Relaxed structures: P6/mmm MgB2(0001) on P-3m1 Mg3Sb2(0001)

9 cells of MgB2(0001) on 4 of Mg3Sb2(0001), with [2-1-10] along [11-20]; the film is strained by −0.9% and −0.9% in the plane and +0.3% along its normal. The learned potential PET-MAD placed the film on the substrate, for up to three pairs of terminations. DFT then relaxed up to 6 Å on each side of the interface, with the rest of the substrate held and the rest of the film rigid, and the same atoms of each slab alone.

The interface (72 B, 84 Mg and 32 Sb atoms), relaxed in r2SCAN+rVV10:
188
Lattice="9.1181 0 0 -4.5591 7.8965 0 0 0 53.76" pbc="T T F"
Mg 2.277 1.322 6.775
Mg 6.837 1.322 6.775
Mg -0.002 5.27 6.775
Mg 4.557 5.27 6.775
Sb -0.002 2.638 7.486
Sb 4.557 2.638 7.486
Sb -2.281 6.586 7.486
Sb 2.278 6.586 7.486
Mg 0.008 0.003 9.223
Mg 4.567 0.003 9.223
Mg -2.272 3.952 9.223
Mg 2.287 3.952 9.223
Sb 2.28 1.315 10.811
Sb 6.839 1.315 10.811
Sb 0.001 5.263 10.811
Sb 4.56 5.263 10.811
Mg 0 2.632 11.817
Mg 4.559 2.632 11.817
Mg -2.28 6.58 11.817
Mg 2.279 6.58 11.817
Mg 2.28 1.316 13.735
Mg 6.839 1.316 13.735
Mg 0 5.264 13.735
Mg 4.559 5.264 13.735
Sb 0 2.632 14.74
Sb 4.559 2.632 14.74
Sb -2.28 6.58 14.74
Sb 2.279 6.58 14.74
Mg 0 0 16.377
Mg 4.559 0 16.377
Mg -2.279 3.948 16.377
Mg 2.28 3.948 16.377
Sb 2.28 1.316 18.015
Sb 6.839 1.316 18.015
Sb 0 5.264 18.015
Sb 4.559 5.264 18.015
Mg 0 2.632 19.02
Mg 4.559 2.632 19.02
Mg -2.28 6.58 19.02
Mg 2.279 6.58 19.02
Mg 2.28 1.316 20.938
Mg 6.839 1.316 20.938
Mg 0 5.264 20.938
Mg 4.559 5.264 20.938
Sb 0 2.632 21.943
Sb 4.559 2.632 21.943
Sb -2.28 6.58 21.943
Sb 2.279 6.58 21.943
Mg 0 0 23.581
Mg 4.559 0 23.581
Mg -2.279 3.948 23.581
Mg 2.28 3.948 23.581
Sb 2.28 1.316 25.218
Sb 6.839 1.316 25.218
Sb 0 5.264 25.218
Sb 4.559 5.264 25.218
Mg 0 2.632 26.224
Mg 4.559 2.632 26.224
Mg -2.28 6.58 26.224
Mg 2.279 6.58 26.224
Mg 2.28 1.316 28.141
Mg 6.839 1.316 28.141
Mg 0 5.264 28.141
Mg 4.559 5.264 28.141
Sb -0.055 2.664 29.107
Sb 4.615 2.682 29.137
Sb -2.294 6.506 29.137
Sb 2.277 6.582 29.171
Mg 2.278 4.082 30.784
Mg 4.441 7.795 30.822
Mg -2.246 3.911 30.9
Mg 0.162 7.779 30.868
Sb 2.304 1.301 31.424
Sb 6.849 1.356 32.679
Sb -0.065 5.213 32.683
Sb 4.719 5.184 32.734
Mg 2.325 6.525 32.955
Mg 0.618 2.249 33.418
Mg 3.947 2.251 33.418
Mg -2.273 7.278 33.412
B 3.816 0.393 35.042
B 6.852 0.379 35.009
B 5.339 1.279 35.043
B 0.788 5.663 35.011
B 3.787 5.669 35.031
B -0.748 6.523 35.031
B 5.329 6.524 35.039
B 0.761 0.393 35.05
B 2.289 1.271 35.051
B 8.366 1.28 35.06
B 2.289 3.038 35.06
B 0.763 3.902 35.07
B 3.816 3.906 35.066
B -2.267 5.627 35.134
B -0.767 3.039 35.172
B 5.353 3.04 35.153
B 6.858 3.897 35.171
B 2.289 6.537 35.174
Mg 0.779 2.144 36.833
Mg 3.789 2.148 36.829
Mg 6.849 2.144 36.817
Mg -0.745 4.785 36.816
Mg 2.283 4.778 36.796
Mg 5.322 4.787 36.82
Mg -2.278 7.433 36.823
Mg 0.764 7.418 36.782
Mg 3.811 7.423 36.791
B 6.821 0.412 38.547
B 0.742 5.677 38.547
B -0.737 6.534 38.548
B 2.297 6.534 38.533
B 0.743 0.412 38.557
B 3.787 0.409 38.551
B 2.296 1.27 38.57
B 5.34 1.265 38.551
B 8.374 1.267 38.557
B -0.778 3.044 38.566
B 2.262 3.044 38.561
B 5.304 3.045 38.562
B 0.78 3.905 38.558
B 3.82 3.906 38.558
B 6.857 3.901 38.573
B -2.296 5.674 38.558
B 3.787 5.673 38.553
B 5.336 6.53 38.554
Mg 0.759 2.157 40.315
Mg 3.799 2.157 40.315
Mg 6.838 2.157 40.315
Mg -0.76 4.79 40.315
Mg 2.279 4.79 40.315
Mg 5.318 4.79 40.315
Mg -2.28 7.422 40.315
Mg 0.759 7.422 40.315
Mg 3.799 7.422 40.315
B 0.759 0.403 42.065
B 3.799 0.403 42.065
B 6.838 0.403 42.065
B 2.279 1.28 42.065
B 5.318 1.28 42.065
B 8.358 1.28 42.065
B -0.76 3.035 42.065
B 2.279 3.035 42.065
B 5.318 3.035 42.065
B 0.759 3.912 42.065
B 3.799 3.912 42.065
B 6.838 3.912 42.065
B -2.28 5.667 42.065
B 0.759 5.667 42.065
B 3.799 5.667 42.065
B -0.76 6.544 42.065
B 2.279 6.544 42.065
B 5.318 6.544 42.065
Mg 0.759 2.16 43.758
Mg 3.799 2.16 43.758
Mg 6.838 2.16 43.758
Mg -0.761 4.792 43.758
Mg 2.279 4.792 43.758
Mg 5.318 4.792 43.758
Mg -2.28 7.425 43.758
Mg 0.759 7.425 43.758
Mg 3.799 7.425 43.758
B 0.761 0.403 45.497
B 3.8 0.403 45.497
B 6.839 0.403 45.497
B 2.279 1.281 45.498
B 5.319 1.281 45.498
B 8.358 1.281 45.498
B -0.759 3.035 45.497
B 2.28 3.035 45.497
B 5.32 3.035 45.497
B 0.759 3.913 45.498
B 3.799 3.913 45.498
B 6.838 3.913 45.498
B -2.279 5.667 45.497
B 0.761 5.667 45.497
B 3.8 5.667 45.497
B -0.76 6.545 45.498
B 2.279 6.545 45.498
B 5.318 6.545 45.498
Mg 0.76 2.159 47.168
Mg 3.799 2.159 47.168
Mg 6.839 2.159 47.168
Mg -0.76 4.791 47.168
Mg 2.28 4.791 47.168
Mg 5.319 4.791 47.168
Mg -2.279 7.423 47.168
Mg 0.76 7.423 47.168
Mg 3.799 7.423 47.168

The strained slab of P6/mmm MgB2(0001) alone (72 B and 36 Mg atoms), relaxed in r2SCAN+rVV10:
108
Lattice="9.1181 0 0 -4.5591 7.8965 0 0 0 25.6" pbc="T T F"
B 0.744 0.408 6.696
B 3.784 0.408 6.696
B 6.823 0.408 6.696
B 2.23 1.305 6.696
B 5.269 1.305 6.696
B 8.309 1.305 6.696
B -0.775 3.04 6.696
B 2.264 3.04 6.696
B 5.304 3.04 6.696
B 0.71 3.937 6.696
B 3.75 3.937 6.696
B 6.789 3.937 6.696
B -2.295 5.672 6.696
B 0.745 5.672 6.696
B 3.784 5.672 6.696
B -0.81 6.569 6.696
B 2.23 6.569 6.696
B 5.269 6.569 6.696
Mg 0.728 2.172 8.39
Mg 3.767 2.172 8.39
Mg 6.806 2.172 8.39
Mg -0.792 4.804 8.39
Mg 2.247 4.804 8.39
Mg 5.286 4.804 8.39
Mg -2.312 7.437 8.39
Mg 0.728 7.437 8.39
Mg 3.767 7.437 8.39
B 0.708 0.429 10.18
B 3.748 0.428 10.18
B 6.787 0.428 10.18
B 2.268 1.283 10.18
B 5.307 1.283 10.18
B 8.346 1.283 10.18
B -0.811 3.061 10.18
B 2.228 3.06 10.18
B 5.267 3.061 10.18
B 0.748 3.915 10.18
B 3.787 3.915 10.18
B 6.827 3.915 10.18
B -2.331 5.692 10.18
B 0.708 5.693 10.18
B 3.748 5.693 10.18
B -0.772 6.548 10.18
B 2.268 6.547 10.18
B 5.307 6.548 10.18
Mg 0.728 2.172 11.944
Mg 3.767 2.172 11.944
Mg 6.807 2.172 11.944
Mg -0.792 4.804 11.944
Mg 2.247 4.804 11.944
Mg 5.287 4.804 11.944
Mg -2.312 7.436 11.944
Mg 0.728 7.436 11.944
Mg 3.767 7.436 11.944
B 0.728 0.417 13.695
B 3.767 0.417 13.695
B 6.807 0.417 13.695
B 2.247 1.294 13.695
B 5.287 1.294 13.695
B 8.326 1.294 13.695
B -0.792 3.049 13.695
B 2.248 3.049 13.695
B 5.287 3.049 13.695
B 0.728 3.927 13.695
B 3.767 3.927 13.695
B 6.807 3.927 13.695
B -2.312 5.681 13.695
B 0.728 5.681 13.695
B 3.767 5.681 13.695
B -0.792 6.559 13.695
B 2.247 6.559 13.695
B 5.287 6.559 13.695
Mg 0.728 2.175 15.387
Mg 3.767 2.175 15.387
Mg 6.807 2.175 15.387
Mg -0.792 4.807 15.387
Mg 2.247 4.807 15.387
Mg 5.287 4.807 15.387
Mg -2.312 7.439 15.387
Mg 0.728 7.439 15.387
Mg 3.767 7.439 15.387
B 0.729 0.417 17.127
B 3.769 0.417 17.127
B 6.808 0.417 17.127
B 2.248 1.296 17.127
B 5.287 1.296 17.127
B 8.326 1.296 17.127
B -0.79 3.05 17.127
B 2.249 3.05 17.127
B 5.288 3.05 17.127
B 0.728 3.928 17.127
B 3.767 3.928 17.127
B 6.807 3.928 17.127
B -2.31 5.682 17.127
B 0.729 5.682 17.127
B 3.769 5.682 17.127
B -0.792 6.56 17.127
B 2.248 6.56 17.127
B 5.287 6.56 17.127
Mg 0.729 2.173 18.797
Mg 3.768 2.173 18.797
Mg 6.807 2.173 18.797
Mg -0.791 4.806 18.797
Mg 2.248 4.806 18.797
Mg 5.288 4.806 18.797
Mg -2.311 7.438 18.797
Mg 0.729 7.438 18.797
Mg 3.768 7.438 18.797

The interface (72 B, 84 Mg and 32 Sb atoms), relaxed in r2SCAN+rVV10:
188
Lattice="9.1181 0 0 -4.5591 7.8965 0 0 0 56" pbc="T T F"
Mg 2.277 1.322 7.292
Mg 6.837 1.322 7.292
Mg -0.002 5.27 7.292
Mg 4.557 5.27 7.292
Sb -0.002 2.638 8.004
Sb 4.557 2.638 8.004
Sb -2.281 6.586 8.004
Sb 2.278 6.586 8.004
Mg 0.008 0.003 9.74
Mg 4.567 0.003 9.74
Mg -2.272 3.952 9.74
Mg 2.287 3.952 9.74
Sb 2.28 1.315 11.329
Sb 6.839 1.315 11.329
Sb 0.001 5.263 11.329
Sb 4.56 5.263 11.329
Mg 0 2.632 12.335
Mg 4.559 2.632 12.335
Mg -2.28 6.58 12.335
Mg 2.279 6.58 12.335
Mg 2.28 1.316 14.252
Mg 6.839 1.316 14.252
Mg 0 5.264 14.252
Mg 4.559 5.264 14.252
Sb 0 2.632 15.258
Sb 4.559 2.632 15.258
Sb -2.28 6.58 15.258
Sb 2.279 6.58 15.258
Mg 0 0 16.895
Mg 4.559 0 16.895
Mg -2.279 3.948 16.895
Mg 2.28 3.948 16.895
Sb 2.28 1.316 18.532
Sb 6.839 1.316 18.532
Sb 0 5.264 18.532
Sb 4.559 5.264 18.532
Mg 0 2.632 19.538
Mg 4.559 2.632 19.538
Mg -2.28 6.58 19.538
Mg 2.279 6.58 19.538
Mg 2.28 1.316 21.455
Mg 6.839 1.316 21.455
Mg 0 5.264 21.455
Mg 4.559 5.264 21.455
Sb 0 2.632 22.461
Sb 4.559 2.632 22.461
Sb -2.28 6.58 22.461
Sb 2.279 6.58 22.461
Mg 0 0 24.098
Mg 4.559 0 24.098
Mg -2.279 3.948 24.098
Mg 2.28 3.948 24.098
Sb 2.28 1.316 25.736
Sb 6.839 1.316 25.736
Sb 0 5.264 25.736
Sb 4.559 5.264 25.736
Mg 0 2.632 26.741
Mg 4.559 2.632 26.741
Mg -2.28 6.58 26.741
Mg 2.279 6.58 26.741
Mg 2.28 1.316 28.659
Mg 6.839 1.316 28.659
Mg 0 5.264 28.659
Mg 4.559 5.264 28.659
Sb -0.002 2.638 29.549
Sb 4.552 2.668 29.696
Sb -2.312 6.566 29.7
Sb 2.302 6.563 29.702
Mg 0.009 0.213 31.212
Mg -2.09 3.849 31.229
Mg 2.087 3.842 31.247
Mg 0 7.891 31.314
Sb 2.24 1.335 32.843
Sb 6.917 1.355 32.809
Sb -0.008 5.206 32.877
Mg 4.591 2.244 34.098
Mg 0.002 2.615 34.131
Mg -2.03 6.729 34.109
Mg 1.914 6.824 34.136
Sb 4.471 5.239 34.488
Mg 2.954 0.82 36.733
Mg -0.106 6.142 36.737
Mg 5.947 0.817 36.755
Mg -0.108 0.886 36.818
Mg 1.367 3.446 36.831
Mg -1.595 3.452 36.809
Mg 4.457 3.48 36.852
Mg -3.143 6.107 36.851
Mg 2.932 6.112 36.85
B 1.39 1.727 38.489
B 4.428 1.716 38.48
B 7.47 1.728 38.479
B -0.093 2.586 38.524
B 2.944 2.578 38.455
B 5.988 2.58 38.46
B -0.129 4.362 38.476
B 2.909 4.358 38.465
B 5.95 4.361 38.474
B -1.606 5.221 38.465
B 1.422 5.219 38.46
B 4.468 5.217 38.5
B -1.641 6.999 38.488
B 1.383 6.996 38.492
B 4.431 6.997 38.474
B -0.091 7.849 38.498
B -3.127 7.856 38.469
B 2.946 7.854 38.468
Mg 2.929 0.841 40.248
Mg 5.965 0.839 40.249
Mg -1.629 3.473 40.247
Mg 1.406 3.473 40.249
Mg 4.448 3.477 40.248
Mg -0.11 6.109 40.248
Mg 2.929 6.105 40.249
Mg -0.111 0.845 40.252
Mg -3.152 6.104 40.25
B 1.409 1.719 41.991
B 4.448 1.719 41.991
B 7.488 1.719 41.991
B -0.111 2.597 41.991
B 2.929 2.597 41.991
B 5.968 2.597 41.991
B -0.111 4.351 41.991
B 2.928 4.351 41.991
B 5.968 4.351 41.991
B -1.631 5.229 41.991
B 1.409 5.229 41.991
B 4.448 5.229 41.991
B -1.631 6.984 41.991
B 1.409 6.984 41.991
B 4.448 6.984 41.991
B -3.15 7.861 41.991
B -0.111 7.861 41.991
B 2.929 7.861 41.991
Mg -0.111 0.842 43.741
Mg 2.928 0.842 43.741
Mg 5.968 0.842 43.741
Mg -1.631 3.474 43.741
Mg 1.409 3.474 43.741
Mg 4.448 3.474 43.741
Mg -3.15 6.106 43.741
Mg -0.111 6.106 43.741
Mg 2.929 6.106 43.741
B 1.409 1.718 45.452
B 4.449 1.718 45.452
B 7.488 1.718 45.452
B -0.111 2.596 45.453
B 2.928 2.596 45.453
B 5.968 2.596 45.453
B -0.11 4.35 45.452
B 2.929 4.35 45.452
B 5.968 4.35 45.452
B -1.631 5.228 45.453
B 1.409 5.228 45.453
B 4.448 5.228 45.453
B -1.63 6.982 45.452
B 1.409 6.982 45.452
B 4.449 6.982 45.452
B -3.15 7.86 45.453
B -0.111 7.86 45.453
B 2.928 7.86 45.453
Mg -0.112 0.847 47.201
Mg 2.927 0.847 47.201
Mg 5.966 0.847 47.201
Mg -1.632 3.48 47.201
Mg 1.407 3.48 47.201
Mg 4.447 3.48 47.201
Mg -3.152 6.112 47.201
Mg -0.112 6.112 47.201
Mg 2.927 6.112 47.201
B 1.409 1.727 48.882
B 4.448 1.727 48.882
B 7.488 1.727 48.882
B -0.108 2.605 48.883
B 2.931 2.605 48.883
B 5.97 2.605 48.883
B -0.111 4.359 48.882
B 2.929 4.359 48.882
B 5.968 4.359 48.882
B -1.628 5.237 48.883
B 1.411 5.237 48.883
B 4.451 5.237 48.883
B -1.63 6.992 48.882
B 1.409 6.992 48.882
B 4.448 6.992 48.882
B -3.148 7.87 48.883
B -0.108 7.87 48.883
B 2.931 7.87 48.883

The strained slab of P6/mmm MgB2(0001) alone (72 B and 36 Mg atoms), relaxed in r2SCAN+rVV10:
108
Lattice="9.1181 0 0 -4.5591 7.8965 0 0 0 25.6" pbc="T T F"
Mg -0.115 0.846 6.659
Mg 2.924 0.846 6.659
Mg 5.963 0.846 6.659
Mg -1.635 3.478 6.659
Mg 1.404 3.478 6.659
Mg 4.444 3.478 6.659
Mg -3.155 6.111 6.659
Mg -0.115 6.111 6.659
Mg 2.924 6.111 6.659
B 1.386 1.734 8.382
B 4.425 1.734 8.382
B 7.465 1.734 8.382
B -0.097 2.591 8.382
B 2.942 2.591 8.382
B 5.982 2.59 8.382
B -0.134 4.366 8.382
B 2.906 4.366 8.382
B 5.945 4.366 8.382
B -1.617 5.223 8.382
B 1.422 5.222 8.382
B 4.462 5.223 8.382
B -1.653 6.998 8.382
B 1.386 6.998 8.382
B 4.425 6.998 8.382
B -3.137 7.854 8.382
B -0.097 7.855 8.382
B 2.942 7.855 8.382
Mg -0.115 0.846 10.156
Mg 2.924 0.846 10.156
Mg 5.963 0.846 10.156
Mg -1.635 3.478 10.156
Mg 1.404 3.478 10.156
Mg 4.444 3.478 10.156
Mg -3.155 6.111 10.156
Mg -0.115 6.111 10.156
Mg 2.924 6.111 10.156
B 1.404 1.724 11.907
B 4.444 1.724 11.907
B 7.483 1.724 11.907
B -0.116 2.601 11.907
B 2.924 2.601 11.907
B 5.963 2.601 11.907
B -0.116 4.356 11.907
B 2.924 4.356 11.907
B 5.963 4.356 11.907
B -1.635 5.233 11.907
B 1.404 5.233 11.907
B 4.444 5.233 11.907
B -1.635 6.988 11.907
B 1.404 6.988 11.907
B 4.444 6.988 11.907
B -3.155 7.865 11.907
B -0.116 7.865 11.907
B 2.924 7.865 11.907
Mg -0.115 0.846 13.657
Mg 2.924 0.846 13.657
Mg 5.963 0.846 13.657
Mg -1.635 3.478 13.657
Mg 1.404 3.478 13.657
Mg 4.444 3.478 13.657
Mg -3.155 6.111 13.657
Mg -0.115 6.111 13.657
Mg 2.924 6.111 13.657
B 1.405 1.722 15.368
B 4.444 1.722 15.368
B 7.483 1.722 15.368
B -0.115 2.6 15.369
B 2.924 2.6 15.369
B 5.963 2.6 15.369
B -0.115 4.354 15.368
B 2.924 4.354 15.368
B 5.964 4.354 15.368
B -1.635 5.232 15.369
B 1.404 5.232 15.369
B 4.444 5.232 15.369
B -1.635 6.986 15.368
B 1.405 6.986 15.368
B 4.444 6.986 15.368
B -3.155 7.864 15.369
B -0.116 7.864 15.369
B 2.924 7.864 15.369
Mg -0.117 0.852 17.117
Mg 2.922 0.852 17.117
Mg 5.962 0.852 17.117
Mg -1.637 3.484 17.117
Mg 1.403 3.484 17.117
Mg 4.442 3.484 17.117
Mg -3.156 6.116 17.117
Mg -0.117 6.116 17.117
Mg 2.922 6.116 17.117
B 1.404 1.732 18.799
B 4.444 1.732 18.799
B 7.483 1.732 18.799
B -0.113 2.609 18.799
B 2.926 2.609 18.799
B 5.966 2.609 18.799
B -0.115 4.364 18.799
B 2.924 4.364 18.799
B 5.963 4.364 18.799
B -1.633 5.242 18.799
B 1.407 5.242 18.799
B 4.446 5.242 18.799
B -1.635 6.996 18.799
B 1.404 6.996 18.799
B 4.444 6.996 18.799
B -3.152 7.874 18.799
B -0.113 7.874 18.799
B 2.926 7.874 18.799
